Relaxed structures from a DFT study of interstitial C near the interface of SiO2 on 4H-SiC(11-20)

They can include metastable forms and reference structures, such as a clean host or a free molecule. Learned potentials proposed many of the starting structures, and made any amorphous part.

A periodic cell (C81H4O57Si106, charge +2), relaxed in r2SCAN:
248
Lattice="10.6618 0 0 0 10.0772 0 0.455 0.5969 26.1351" pbc="T T T"
C 8.106 2.128 0.499
Si 2.803 0.173 0.603
C 2.805 2.093 0.599
C 4.556 7.087 0.625
Si 6.348 7.636 0.626
C 6.421 9.532 0.58
Si 8.123 0.226 0.679
Si 6.332 2.738 0.738
Si 4.577 5.195 0.682
C 10.053 7.235 0.712
C 1.088 9.527 0.735
Si 1.011 2.65 0.766
C 0.936 4.546 0.761
C 6.343 4.609 0.787
Si 9.926 5.367 0.754
Si 1.177 7.683 0.862
Si 5.454 0.163 2.128
Si 9.022 2.744 2.11
Si 0.129 0.185 2.197
C 5.466 2.051 2.232
Si 3.701 2.683 2.168
C 3.693 4.566 2.212
C 9.033 4.634 2.241
C 7.276 7.121 2.189
Si 3.727 7.724 2.217
Si 9.051 7.785 2.2
C 3.683 9.628 2.171
C 9.018 9.671 2.2
C 0.116 2.067 2.252
Si 1.92 5.177 2.259
Si 7.256 5.237 2.275
C 1.991 7.046 2.345
Si 2.812 0.179 3.718
Si 8.136 0.207 3.725
C 2.804 2.071 3.725
C 8.14 2.1 3.699
Si 4.59 5.212 3.746
C 4.623 7.111 3.746
Si 6.389 7.744 3.728
C 1.038 9.621 3.739
C 6.367 9.628 3.696
Si 1.022 2.693 3.767
Si 6.361 2.694 3.75
C 1.028 4.574 3.793
C 6.36 4.584 3.786
Si 9.922 5.226 3.771
C 9.926 7.127 3.754
Si 1.046 7.732 3.79
Si 5.479 0.177 5.249
Si 0.148 0.179 5.273
C 0.142 2.069 5.303
C 5.478 2.07 5.293
Si 3.701 2.694 5.262
Si 9.031 2.704 5.258
C 3.703 4.584 5.291
C 9.033 4.591 5.305
Si 1.93 5.215 5.301
Si 7.258 5.219 5.298
C 1.938 7.109 5.32
C 7.268 7.115 5.28
Si 3.715 7.734 5.272
Si 9.038 7.745 5.279
C 3.705 9.622 5.267
C 9.028 9.636 5.273
Si 2.819 0.176 6.801
Si 8.146 0.182 6.804
C 2.816 2.07 6.814
C 8.145 2.076 6.818
Si 1.039 2.696 6.82
Si 6.37 2.697 6.819
C 1.042 4.584 6.844
C 6.373 4.585 6.84
Si 4.6 5.216 6.815
Si 9.93 5.22 6.822
C 4.605 7.109 6.814
C 9.933 7.116 6.825
Si 1.048 7.736 6.83
Si 6.378 7.737 6.804
C 1.041 9.624 6.823
C 6.371 9.625 6.806
Si 3.71 2.693 8.337
Si 9.037 2.7 8.348
Si 3.719 7.732 8.337
Si 9.046 7.739 8.346
Si 0.152 10.255 8.348
Si 5.485 10.253 8.34
C 0.15 2.071 8.372
C 5.486 2.071 8.374
C 3.714 4.581 8.367
C 9.044 4.586 8.368
Si 1.942 5.217 8.359
Si 7.269 5.218 8.356
C 1.943 7.11 8.372
C 7.273 7.112 8.353
C 3.71 9.619 8.352
C 9.037 9.628 8.357
C 2.822 2.062 9.885
C 8.147 2.072 9.913
Si 1.05 2.699 9.879
Si 6.374 2.697 9.901
C 1.056 4.584 9.914
C 6.386 4.583 9.912
Si 4.613 5.211 9.888
Si 9.942 5.219 9.88
C 4.617 7.102 9.875
C 9.948 7.113 9.894
Si 1.058 7.733 9.89
Si 6.391 7.734 9.875
C 1.043 9.624 9.904
C 6.373 9.624 9.895
Si 2.823 10.245 9.879
Si 8.147 10.254 9.881
Si 3.717 2.685 11.395
Si 9.037 2.709 11.424
C 3.727 4.563 11.446
C 9.061 4.588 11.436
Si 1.966 5.217 11.427
Si 7.28 5.218 11.427
C 1.96 7.106 11.436
C 7.306 7.112 11.42
Si 3.74 7.713 11.395
Si 9.074 7.742 11.415
C 3.713 9.604 11.432
C 9.035 9.634 11.437
Si 5.479 10.252 11.424
Si 10.81 10.254 11.419
C 5.493 2.07 11.473
C 10.802 2.08 11.45
C 2.775 2.026 12.9
Si 1.1 2.749 12.875
Si 9.978 5.244 12.924
C 4.679 7.038 12.882
Si 6.412 7.747 12.923
C 8.158 2.062 13.025
Si 6.358 2.698 13.028
C 1.106 4.613 13.023
C 6.408 4.576 13.002
Si 4.625 5.164 12.983
C 9.982 7.122 12.975
Si 1.111 7.719 12.98
C 1.043 9.613 12.973
C 6.339 9.64 12.973
Si 2.817 10.215 12.96
Si 8.113 10.235 12.959
Si 3.607 2.607 14.415
Si 3.889 7.663 14.382
C 10.867 2.015 14.499
Si 8.955 2.823 14.468
C 9.072 4.644 14.47
Si 7.292 5.326 14.465
C 2.093 7.179 14.527
C 7.292 7.177 14.486
Si 9.044 7.713 14.484
C 3.745 9.507 14.468
C 9.017 9.585 14.453
Si 10.75 10.085 14.455
C 5.384 2.033 14.561
C 3.757 4.493 14.601
Si 2.019 5.301 14.591
Si 5.476 10.21 14.565
H 8.538 9.929 15.377
H 2.872 2.089 15.608
O 4.79 7.249 15.717
C 0.466 2.248 15.75
O 0.939 4.928 15.797
O 6.494 4.98 15.843
O 9.776 6.977 15.807
O 3.082 9.467 15.795
O 6.232 9.467 15.823
O 5.514 2.677 15.877
Si 10.03 5.379 15.888
O 0.607 9.461 15.853
O 8.514 2.405 16.006
Si 5.036 4.273 16.014
Si 6.32 7.82 15.974
Si 1.83 8.37 15.966
O 0.318 2.408 16.925
Si 9.208 3.067 17.3
O 9.486 4.633 17.253
O 1.663 7.542 17.32
O 6.97 7.456 17.407
O 4.475 4.591 17.471
O 8.864 2.384 18.628
Si 1.764 7.729 18.934
Si 7.182 8.08 18.914
O 8.629 8.828 18.937
Si 4.597 4.195 19.039
O 3.338 8.008 19.146
O 5.879 9.019 19.13
O 3.835 2.814 19.254
O 0.649 8.847 19.313
O 6.157 4.016 19.437
O 3.726 10.416 19.52
O 1.469 6.386 19.785
Si 4.413 9.009 19.816
O 3.874 5.317 19.924
Si 9.858 9.169 19.963
O 7.222 7.009 20.109
Si 3.246 1.678 20.218
Si 9.115 2.104 20.229
O 9.742 0.655 20.313
O 1.644 1.882 20.252
O 7.65 2.275 20.836
O 10.148 3.183 20.806
Si 2.536 5.646 20.781
Si 6.76 3.625 20.906
Si 1.002 2.92 21.319
O 1.818 4.313 21.323
O 7.675 4.839 21.401
O 9.742 8.425 21.37
O 4.549 8.66 21.38
Si 7.172 6.355 21.598
O 3.691 1.674 21.762
O 5.557 3.391 21.923
O 3.018 6.589 22.005
O 5.657 6.407 22.151
Si 4.39 7.387 22.372
Si 4.891 2.154 22.717
O 8.132 7.016 22.707
O 1.038 2.278 22.806
Si 9.001 8.372 22.805
O 5.906 0.94 22.941
O 8.003 9.604 23.083
Si 7.192 0.678 23.89
O 8.076 2.039 23.908
O 4.395 7.924 23.883
O 10.149 8.295 23.941
O 10.041 3.772 24.015
O 4.388 2.716 24.12
Si 0.856 3.14 24.167
O 2.205 4.052 24.338
O 7.595 4.573 24.408
Si 8.646 3.315 24.726
Si 3.6 3.659 25.142
O 6.477 10.471 25.344
O 7.458 7.428 25.432
Si 3.961 8.37 25.361
Si 10.313 8.995 25.383
O 4.338 5.073 25.497
Si 7.776 5.805 25.478
O 0.978 9.97 25.507
O 3.875 10.007 25.466
O 9.156 10.126 25.494
O 0.751 2.464 25.636
H 6.017 2.891 25.71
O 9.386 5.654 25.652
O 2.476 7.752 25.682
H 1.916 5.534 26.022

A periodic cell (C81H4O57Si106, charge +3, net moment 1 μB), relaxed in r2SCAN:
248
Lattice="10.6618 0 0 0 10.0772 0 0.455 0.5969 26.1351" pbc="T T T"
C 8.105 2.132 0.492
Si 2.832 0.207 0.587
C 2.81 2.111 0.589
C 4.551 7.092 0.614
Si 6.347 7.636 0.619
C 6.431 9.53 0.565
Si 8.124 0.238 0.678
Si 1.012 2.647 0.745
Si 6.328 2.741 0.726
Si 4.577 5.198 0.67
C 10.04 7.23 0.713
C 1.081 9.561 0.688
C 0.931 4.546 0.752
C 6.341 4.613 0.775
Si 9.913 5.346 0.754
Si 1.155 7.622 0.863
Si 5.461 0.167 2.121
Si 9.013 2.733 2.103
Si 0.108 0.168 2.243
C 0.123 2.05 2.235
C 5.466 2.055 2.223
Si 3.702 2.691 2.166
C 3.692 4.576 2.203
C 9.032 4.625 2.238
C 7.27 7.116 2.185
Si 3.736 7.73 2.208
Si 9.034 7.776 2.216
C 3.68 9.632 2.157
C 9.014 9.663 2.199
Si 1.917 5.169 2.254
Si 7.248 5.231 2.27
C 1.991 7.062 2.343
Si 2.819 0.182 3.718
Si 8.13 0.206 3.736
C 2.807 2.073 3.718
C 8.142 2.095 3.693
Si 6.358 2.694 3.749
Si 4.589 5.214 3.746
C 4.619 7.112 3.738
C 9.924 7.122 3.75
Si 6.386 7.741 3.73
C 1.041 9.616 3.739
C 6.364 9.625 3.688
Si 1.029 2.687 3.766
C 1.027 4.573 3.783
C 6.358 4.582 3.779
Si 9.917 5.218 3.774
Si 1.042 7.727 3.805
Si 0.145 0.179 5.286
Si 5.479 0.177 5.253
C 0.143 2.067 5.295
C 5.48 2.068 5.287
Si 3.704 2.694 5.264
Si 9.03 2.703 5.261
C 3.704 4.583 5.285
C 9.032 4.588 5.301
Si 1.931 5.21 5.305
Si 7.255 5.217 5.3
C 1.938 7.105 5.317
C 7.265 7.113 5.275
Si 3.715 7.733 5.274
Si 9.034 7.741 5.286
C 3.704 9.621 5.26
C 9.028 9.632 5.269
Si 2.82 0.175 6.804
Si 8.145 0.181 6.811
C 2.817 2.069 6.808
C 8.147 2.073 6.813
Si 1.041 2.695 6.823
Si 6.37 2.695 6.821
C 1.042 4.582 6.839
C 6.373 4.583 6.836
Si 4.6 5.214 6.818
Si 9.929 5.217 6.826
C 4.603 7.108 6.809
C 9.932 7.113 6.821
Si 1.047 7.733 6.835
Si 6.377 7.735 6.808
C 1.042 9.621 6.82
C 6.371 9.623 6.801
Si 3.712 2.692 8.339
C 7.272 7.11 8.349
Si 3.719 7.73 8.34
C 3.71 9.618 8.347
Si 5.485 10.252 8.343
C 0.151 2.069 8.367
C 5.487 2.069 8.369
Si 9.038 2.698 8.351
C 3.714 4.58 8.363
C 9.044 4.584 8.365
Si 1.942 5.215 8.362
Si 7.268 5.216 8.359
C 1.943 7.109 8.368
Si 9.045 7.736 8.35
C 9.038 9.625 8.354
Si 0.152 10.253 8.352
C 2.823 2.061 9.88
C 8.149 2.071 9.909
Si 1.051 2.697 9.881
Si 6.375 2.695 9.903
C 1.056 4.582 9.91
C 6.387 4.581 9.908
Si 4.613 5.21 9.89
Si 9.942 5.218 9.882
C 4.617 7.101 9.871
C 9.947 7.111 9.891
Si 1.058 7.732 9.892
Si 6.39 7.733 9.877
C 1.044 9.623 9.9
C 6.373 9.622 9.892
Si 2.823 10.244 9.881
Si 8.147 10.253 9.884
C 10.803 2.079 11.446
Si 3.717 2.684 11.396
Si 9.038 2.707 11.425
C 3.727 4.562 11.443
C 9.061 4.587 11.432
Si 1.966 5.216 11.429
Si 7.28 5.217 11.428
C 1.96 7.104 11.433
C 7.306 7.111 11.417
Si 3.739 7.712 11.396
Si 9.073 7.741 11.417
C 3.713 9.603 11.429
C 9.035 9.633 11.434
Si 5.479 10.252 11.425
Si 10.81 10.253 11.421
C 5.494 2.068 11.469
C 2.777 2.025 12.897
Si 1.101 2.748 12.876
Si 9.979 5.243 12.924
C 4.679 7.037 12.879
Si 6.412 7.746 12.924
C 8.159 2.061 13.021
Si 6.359 2.697 13.028
C 1.106 4.612 13.02
C 6.409 4.575 12.999
Si 4.625 5.163 12.983
C 9.982 7.121 12.973
Si 1.11 7.718 12.98
C 1.043 9.612 12.971
C 6.339 9.639 12.971
Si 2.818 10.215 12.96
Si 8.112 10.234 12.959
Si 3.607 2.605 14.415
Si 3.889 7.662 14.382
C 10.868 2.015 14.495
Si 8.955 2.822 14.465
C 9.073 4.643 14.467
Si 7.293 5.324 14.464
C 2.093 7.178 14.524
C 7.292 7.175 14.483
Si 9.044 7.712 14.484
C 3.746 9.506 14.466
C 9.017 9.584 14.451
Si 10.75 10.084 14.455
C 5.385 2.033 14.56
C 3.757 4.492 14.598
Si 2.019 5.301 14.591
Si 5.476 10.209 14.566
H 8.537 9.929 15.374
H 2.871 2.086 15.606
C 0.465 2.247 15.748
O 4.791 7.247 15.715
O 0.939 4.925 15.796
O 6.495 4.979 15.841
O 9.776 6.975 15.806
O 3.082 9.467 15.792
O 6.233 9.465 15.822
O 5.511 2.677 15.875
Si 10.03 5.377 15.888
O 0.606 9.46 15.852
O 8.511 2.402 16
Si 5.036 4.274 16.011
Si 6.32 7.818 15.972
Si 1.83 8.371 15.963
O 0.315 2.405 16.922
Si 9.203 3.063 17.294
O 9.483 4.629 17.252
O 1.664 7.542 17.317
O 6.97 7.455 17.407
O 4.475 4.597 17.467
O 8.859 2.373 18.621
Si 1.767 7.728 18.929
Si 7.184 8.083 18.909
O 8.633 8.828 18.937
Si 4.6 4.197 19.031
O 3.344 7.996 19.147
O 5.883 9.023 19.128
O 3.852 2.808 19.246
O 0.657 8.852 19.313
O 6.16 4.027 19.434
O 3.713 10.408 19.512
O 1.465 6.387 19.782
Si 4.413 9.007 19.806
O 3.872 5.309 19.927
Si 9.865 9.172 19.954
O 7.225 7.018 20.113
Si 3.244 1.677 20.199
O 1.643 1.892 20.234
Si 9.111 2.102 20.22
O 9.74 0.654 20.324
O 7.649 2.276 20.836
O 10.142 3.185 20.799
Si 2.532 5.646 20.774
Si 6.762 3.629 20.898
Si 0.998 2.925 21.299
O 1.811 4.319 21.329
O 7.675 4.84 21.406
O 9.753 8.425 21.367
O 4.551 8.663 21.375
Si 7.172 6.356 21.594
O 3.682 1.674 21.75
O 5.56 3.394 21.921
O 3.017 6.587 22.003
O 5.661 6.411 22.161
Si 4.389 7.386 22.355
Si 4.884 2.155 22.696
O 8.134 7.016 22.711
O 1.035 2.281 22.793
Si 9.002 8.37 22.787
O 5.896 0.937 22.93
O 8.016 9.604 23.098
Si 7.183 0.681 23.868
O 8.075 2.036 23.906
O 4.383 7.925 23.874
O 10.154 8.291 23.94
O 10.042 3.78 24.019
O 4.382 2.709 24.11
Si 0.859 3.148 24.143
O 2.201 4.066 24.334
O 7.593 4.573 24.402
Si 8.643 3.316 24.71
Si 3.604 3.67 25.117
Si 3.965 8.375 25.346
O 6.483 10.466 25.333
O 7.467 7.438 25.429
Si 10.273 8.955 25.387
O 4.336 5.083 25.484
Si 7.772 5.809 25.463
O 3.861 10.013 25.455
O 9.212 10.161 25.501
O 0.766 2.452 25.612
O 9.384 5.669 25.642
O 0.995 9.959 25.552
H 6.016 2.89 25.698
O 2.46 7.779 25.672
H 1.907 5.525 26.006

A periodic cell (C81H4O57Si106, charge +4), relaxed in r2SCAN:
248
Lattice="10.6618 0 0 0 10.0772 0 0.455 0.5969 26.1351" pbc="T T T"
C 8.09 2.143 0.49
Si 2.803 0.206 0.58
C 2.791 2.114 0.585
C 4.538 7.098 0.612
Si 6.331 7.635 0.61
C 6.409 9.54 0.553
Si 8.119 0.25 0.67
Si 0.994 2.66 0.735
Si 6.313 2.749 0.713
C 0.919 4.557 0.749
Si 4.558 5.206 0.657
Si 9.904 5.37 0.737
C 10.037 7.242 0.707
C 1.068 9.546 0.708
C 6.325 4.619 0.768
Si 1.156 7.665 0.86
Si 5.447 0.179 2.12
Si 9 2.747 2.093
Si 0.111 0.191 2.219
C 0.106 2.071 2.238
C 5.453 2.062 2.221
Si 3.68 2.696 2.151
C 3.682 4.579 2.2
C 9.023 4.638 2.232
Si 1.899 5.181 2.246
C 7.267 7.125 2.179
Si 3.724 7.731 2.202
Si 9.037 7.786 2.201
C 3.668 9.634 2.155
C 9.008 9.676 2.194
Si 7.234 5.239 2.256
C 1.986 7.058 2.342
Si 2.816 0.187 3.722
Si 8.13 0.214 3.734
C 2.8 2.077 3.717
C 8.135 2.103 3.692
Si 6.345 2.701 3.74
Si 4.576 5.218 3.738
C 4.615 7.114 3.735
C 9.921 7.128 3.744
Si 6.384 7.743 3.726
C 1.036 9.623 3.728
C 6.359 9.629 3.678
Si 1.014 2.698 3.758
C 1.023 4.577 3.785
C 6.355 4.587 3.775
Si 9.908 5.228 3.766
Si 1.043 7.732 3.799
Si 0.148 0.184 5.289
Si 5.48 0.18 5.259
C 0.141 2.069 5.297
C 5.479 2.069 5.287
Si 3.696 2.699 5.259
Si 9.025 2.709 5.256
C 3.705 4.584 5.285
C 9.033 4.591 5.299
Si 1.926 5.216 5.302
Si 7.25 5.221 5.295
C 1.938 7.108 5.317
C 7.266 7.115 5.271
Si 3.717 7.733 5.276
Si 9.037 7.743 5.286
C 3.706 9.621 5.26
C 9.028 9.634 5.264
Si 2.825 0.175 6.813
Si 8.151 0.182 6.819
C 2.821 2.068 6.808
C 8.151 2.072 6.813
Si 1.042 2.699 6.823
Si 6.371 2.698 6.82
C 1.047 4.583 6.84
C 6.378 4.583 6.834
Si 4.6 5.215 6.819
Si 9.93 5.22 6.826
C 4.607 7.107 6.809
C 9.935 7.114 6.819
Si 1.052 7.733 6.84
Si 6.382 7.734 6.813
C 1.045 9.621 6.816
C 6.376 9.622 6.797
Si 3.717 2.694 8.341
C 7.278 7.109 8.349
Si 3.726 7.728 8.347
C 3.717 9.616 8.348
C 0.159 2.067 8.368
C 5.494 2.066 8.369
Si 9.045 2.7 8.354
C 3.722 4.579 8.363
C 9.051 4.583 8.364
Si 1.947 5.215 8.366
Si 7.274 5.216 8.362
C 1.949 7.108 8.369
Si 9.052 7.734 8.357
C 9.045 9.623 8.353
Si 0.16 10.253 8.361
Si 5.492 10.251 8.352
C 2.833 2.059 9.88
C 8.159 2.068 9.909
Si 1.06 2.698 9.887
Si 6.385 2.696 9.907
C 1.065 4.581 9.911
C 6.396 4.579 9.908
Si 4.62 5.208 9.895
Si 9.951 5.217 9.887
C 4.625 7.099 9.873
C 9.955 7.11 9.891
Si 1.066 7.729 9.9
Si 6.399 7.73 9.885
C 1.052 9.621 9.901
C 6.383 9.62 9.892
Si 2.832 10.242 9.89
Si 8.156 10.251 9.893
C 10.815 2.076 11.449
Si 3.728 2.683 11.401
Si 9.049 2.707 11.43
C 3.737 4.56 11.444
C 9.071 4.585 11.433
Si 1.975 5.214 11.436
Si 7.289 5.215 11.433
C 1.968 7.103 11.435
C 7.315 7.109 11.418
Si 3.748 7.709 11.403
Si 9.083 7.738 11.424
C 3.722 9.601 11.431
C 9.045 9.63 11.436
Si 5.488 10.249 11.433
Si 10.82 10.252 11.429
C 5.505 2.066 11.469
C 2.788 2.023 12.898
Si 1.111 2.746 12.886
Si 9.989 5.242 12.93
C 4.688 7.034 12.881
Si 6.422 7.742 12.93
C 8.169 2.059 13.022
Si 6.371 2.696 13.03
C 1.116 4.611 13.022
C 6.418 4.572 13
Si 4.635 5.161 12.99
C 9.991 7.119 12.974
Si 1.12 7.716 12.987
C 1.052 9.61 12.973
C 6.349 9.636 12.973
Si 2.827 10.213 12.967
Si 8.122 10.232 12.966
Si 3.617 2.603 14.419
Si 3.898 7.659 14.388
C 10.877 2.014 14.499
Si 8.97 2.819 14.47
C 9.084 4.641 14.469
Si 7.305 5.321 14.468
C 2.102 7.176 14.526
C 7.301 7.171 14.486
Si 9.054 7.709 14.491
C 3.755 9.504 14.472
C 9.027 9.581 14.454
Si 10.759 10.085 14.461
C 5.396 2.028 14.567
C 3.767 4.489 14.6
Si 2.03 5.299 14.598
Si 5.489 10.204 14.574
H 8.548 9.927 15.378
H 2.881 2.08 15.607
O 4.8 7.24 15.716
C 0.472 2.245 15.755
O 0.948 4.92 15.798
O 6.506 4.97 15.842
O 9.788 6.973 15.807
O 3.094 9.464 15.794
O 6.245 9.458 15.825
O 5.523 2.673 15.874
Si 10.04 5.375 15.895
O 0.619 9.46 15.854
O 8.515 2.4 16
Si 5.045 4.273 16.018
Si 6.328 7.81 15.98
Si 1.839 8.368 15.972
O 0.325 2.398 16.927
Si 9.19 3.065 17.302
O 9.488 4.627 17.254
O 1.67 7.534 17.318
O 6.977 7.44 17.41
O 4.48 4.591 17.47
O 8.846 2.372 18.625
Si 1.769 7.721 18.933
Si 7.187 8.075 18.912
O 8.635 8.818 18.932
Si 4.599 4.191 19.037
O 3.345 7.99 19.147
O 5.884 9.014 19.123
O 3.842 2.806 19.244
O 0.659 8.844 19.312
O 6.16 4.013 19.438
O 3.719 10.404 19.511
O 1.467 6.378 19.783
Si 4.416 9.001 19.803
O 3.877 5.305 19.932
Si 9.865 9.166 19.948
O 7.224 7.013 20.12
Si 3.238 1.67 20.195
O 1.637 1.882 20.231
Si 9.108 2.094 20.223
O 9.74 0.648 20.316
O 7.648 2.267 20.848
O 10.139 3.181 20.796
Si 2.533 5.639 20.776
Si 6.761 3.62 20.902
Si 0.995 2.92 21.293
O 1.813 4.309 21.331
O 7.673 4.832 21.413
O 9.745 8.419 21.362
O 4.557 8.657 21.372
Si 7.171 6.348 21.598
O 3.671 1.672 21.75
O 5.56 3.386 21.927
O 3.017 6.581 22.006
O 5.662 6.405 22.172
Si 4.388 7.382 22.351
Si 4.871 2.152 22.693
O 8.133 7.006 22.72
O 1.022 2.277 22.791
Si 8.999 8.362 22.781
O 5.877 0.929 22.941
O 8.006 9.596 23.092
Si 7.176 0.673 23.853
O 8.06 2.031 23.913
O 4.381 7.928 23.872
O 10.146 8.296 23.936
O 10.025 3.785 24.009
O 4.371 2.708 24.112
Si 0.84 3.147 24.134
O 2.181 4.068 24.335
O 7.57 4.572 24.4
Si 8.629 3.321 24.693
Si 3.585 3.672 25.106
Si 3.946 8.382 25.333
O 6.48 10.451 25.334
Si 7.758 5.817 25.446
O 7.447 7.443 25.423
Si 10.285 8.979 25.372
O 4.32 5.084 25.481
O 0.963 9.99 25.537
O 3.852 10.02 25.455
O 9.17 10.144 25.502
O 0.737 2.468 25.615
O 9.367 5.672 25.638
H 5.997 2.882 25.694
O 2.453 7.779 25.675
H 1.895 5.542 26.005

A periodic cell (C81H4O57Si106, charge +2), relaxed in r2SCAN:
248
Lattice="10.6618 0 0 0 10.0772 0 0.455 0.5969 26.1351" pbc="T T T"
C 8.094 2.129 0.509
Si 2.793 0.176 0.607
C 2.801 2.095 0.592
C 4.542 7.093 0.649
C 6.416 9.53 0.611
Si 8.112 0.228 0.699
Si 6.32 2.741 0.749
Si 4.561 5.202 0.697
C 10.039 7.24 0.727
Si 6.334 7.637 0.651
C 1.075 9.534 0.743
Si 1.002 2.653 0.761
C 0.92 4.549 0.761
C 6.326 4.612 0.798
Si 9.91 5.371 0.761
Si 1.164 7.687 0.87
Si 5.435 0.169 2.141
Si 9.005 2.748 2.115
Si 0.112 0.191 2.207
C 5.446 2.056 2.242
Si 3.683 2.688 2.171
C 3.67 4.571 2.221
C 9.013 4.638 2.248
C 7.259 7.123 2.211
Si 3.706 7.731 2.23
Si 9.033 7.789 2.214
C 3.662 9.634 2.181
C 9.004 9.675 2.215
C 0.101 2.074 2.253
Si 1.898 5.182 2.264
Si 7.236 5.241 2.286
C 1.97 7.052 2.357
Si 2.785 0.187 3.725
Si 8.111 0.215 3.734
C 2.777 2.078 3.73
C 8.115 2.107 3.705
Si 6.363 7.751 3.741
C 1.013 9.628 3.749
C 6.342 9.635 3.709
Si 0.996 2.701 3.774
Si 6.334 2.701 3.759
C 1 4.581 3.798
C 6.332 4.59 3.794
Si 4.562 5.219 3.755
Si 9.894 5.233 3.779
C 4.596 7.118 3.76
C 9.9 7.133 3.768
Si 1.019 7.739 3.799
Si 0.114 0.189 5.281
Si 5.446 0.186 5.257
C 0.109 2.079 5.311
C 5.444 2.079 5.3
Si 3.667 2.704 5.269
Si 8.998 2.714 5.264
C 3.667 4.593 5.296
C 8.998 4.6 5.31
Si 1.895 5.225 5.308
Si 7.224 5.229 5.305
C 1.904 7.119 5.33
C 7.235 7.124 5.294
Si 3.68 7.744 5.28
Si 9.005 7.755 5.289
C 3.671 9.633 5.275
C 8.996 9.645 5.282
Si 2.778 0.188 6.805
Si 8.107 0.194 6.81
C 2.774 2.082 6.824
C 8.106 2.087 6.822
Si 0.998 2.71 6.835
Si 6.33 2.708 6.825
C 0.999 4.596 6.847
C 6.33 4.595 6.844
Si 4.558 5.228 6.818
Si 9.888 5.233 6.828
C 4.564 7.121 6.824
C 9.893 7.128 6.836
Si 6.338 7.748 6.813
Si 1.006 7.751 6.837
C 1.001 9.638 6.832
C 6.332 9.636 6.813
Si 3.662 2.708 8.348
Si 3.669 7.748 8.339
Si 5.44 10.263 8.344
Si 10.768 0.197 8.358
C 5.437 2.081 8.381
C 10.767 2.09 8.393
Si 8.993 2.714 8.354
C 3.66 4.594 8.363
C 8.994 4.6 8.369
Si 1.888 5.234 8.362
Si 7.221 5.23 8.358
C 1.895 7.128 8.379
C 7.226 7.123 8.362
Si 8.999 7.753 8.354
C 3.664 9.636 8.356
C 8.993 9.641 8.361
C 2.763 2.08 9.908
C 8.103 2.087 9.913
Si 0.989 2.723 9.922
Si 6.329 2.706 9.902
C 0.995 4.606 9.91
C 6.324 4.592 9.907
Si 4.554 5.228 9.873
Si 9.881 5.238 9.883
C 4.562 7.118 9.878
C 9.893 7.13 9.902
Si 6.34 7.746 9.881
Si 0.999 7.761 9.892
C 6.327 9.636 9.898
C 0.989 9.653 9.914
Si 2.766 10.263 9.877
Si 8.104 10.268 9.887
Si 3.665 2.71 11.398
Si 8.986 2.72 11.438
C 3.647 4.585 11.424
C 8.988 4.602 11.427
Si 7.218 5.225 11.415
Si 1.88 5.255 11.421
C 1.891 7.145 11.44
C 7.248 7.114 11.422
Si 3.667 7.74 11.384
Si 9.018 7.762 11.427
C 3.657 9.627 11.423
C 8.99 9.65 11.434
Si 5.429 10.251 11.423
Si 10.759 10.301 11.443
C 5.422 2.073 11.479
C 10.768 2.122 11.515
Si 4.569 5.219 12.912
Si 9.873 5.273 12.929
C 4.607 7.075 12.872
Si 6.364 7.732 12.931
Si 2.758 10.217 12.948
C 2.747 2.062 12.977
C 8.075 2.062 12.996
Si 6.339 2.698 12.986
C 6.32 4.571 12.994
C 1.004 4.67 12.983
C 9.908 7.154 12.991
Si 1.013 7.827 12.959
C 6.308 9.615 12.954
C 0.969 9.69 12.995
Si 8.079 10.237 12.964
Si 0.985 2.775 13.075
Si 3.738 2.448 14.381
Si 8.967 2.762 14.444
C 3.442 4.778 14.417
Si 3.813 7.688 14.383
C 3.72 9.537 14.439
C 8.997 4.637 14.451
Si 7.251 5.287 14.451
Si 1.749 5.548 14.478
C 7.206 7.137 14.5
C 1.994 7.357 14.499
Si 8.966 7.726 14.525
C 8.957 9.582 14.465
Si 5.487 10.11 14.547
Si 10.665 10.261 14.518
C 10.715 2.082 14.597
C 5.459 1.923 14.688
H 8.462 9.965 15.366
C 3.572 3.899 15.513
O 4.69 7.228 15.719
O 3.024 9.621 15.734
O 6.437 4.854 15.796
O 0.878 5.139 15.768
O 6.173 9.395 15.843
Si 9.925 5.355 15.916
O 9.631 6.963 15.859
O 0.525 9.557 15.898
O 5.822 2.367 15.992
O 8.473 2.358 15.962
O 0.354 2.476 16.002
Si 6.247 7.748 16.004
Si 1.76 8.518 15.967
H 2.767 3.891 16.25
Si 5.296 3.889 16.338
Si 9.681 2.823 16.969
O 9.57 4.448 17.213
O 1.729 7.641 17.302
O 6.908 7.381 17.436
O 4.748 4.492 17.68
O 9.599 2.089 18.359
Si 1.815 7.733 18.927
Si 7.206 8.005 18.945
O 8.663 8.734 18.954
O 3.393 7.983 19.172
O 5.932 8.986 19.159
Si 4.747 4.205 19.267
O 0.689 8.818 19.34
O 4.119 2.758 19.441
O 6.308 4.233 19.59
O 3.777 10.377 19.615
O 1.514 6.375 19.762
Si 4.474 8.965 19.858
Si 9.363 2.044 19.965
O 3.885 5.305 20.015
Si 9.889 9.105 19.983
O 7.235 6.951 20.164
Si 3.36 1.654 20.319
O 1.778 1.934 20.261
O 9.79 0.573 20.396
O 7.843 2.322 20.401
O 10.247 3.16 20.711
Si 2.531 5.668 20.826
Si 7.004 3.596 20.907
Si 1.057 2.932 21.317
O 1.822 4.35 21.399
O 9.764 8.326 21.379
O 4.645 8.595 21.411
O 7.838 4.808 21.543
Si 7.211 6.294 21.658
O 3.738 1.669 21.876
O 5.825 3.197 21.905
O 3.023 6.614 22.044
O 5.678 6.308 22.198
Si 4.439 7.336 22.409
Si 5.002 2.115 22.76
O 1.035 2.272 22.799
O 8.11 7.024 22.777
Si 9.029 8.346 22.815
O 5.918 0.835 23.011
O 8.071 9.606 23.095
Si 7.237 0.637 23.926
O 8.064 2.038 23.916
O 4.433 7.893 23.916
O 10.039 3.768 24.024
O 10.171 8.279 23.962
O 4.502 2.806 24.111
Si 0.855 3.129 24.16
O 2.22 4.021 24.334
O 7.582 4.568 24.43
Si 8.64 3.314 24.732
Si 3.621 3.663 25.135
Si 3.961 8.368 25.372
Si 10.301 8.993 25.395
O 6.489 10.458 25.375
O 4.315 5.093 25.514
Si 7.762 5.809 25.488
O 7.446 7.435 25.459
O 0.962 9.976 25.522
O 3.869 10.008 25.471
O 9.141 10.126 25.509
O 0.744 2.462 25.637
H 6.008 2.884 25.727
O 9.373 5.662 25.659
O 2.469 7.762 25.69
H 1.901 5.537 26.023
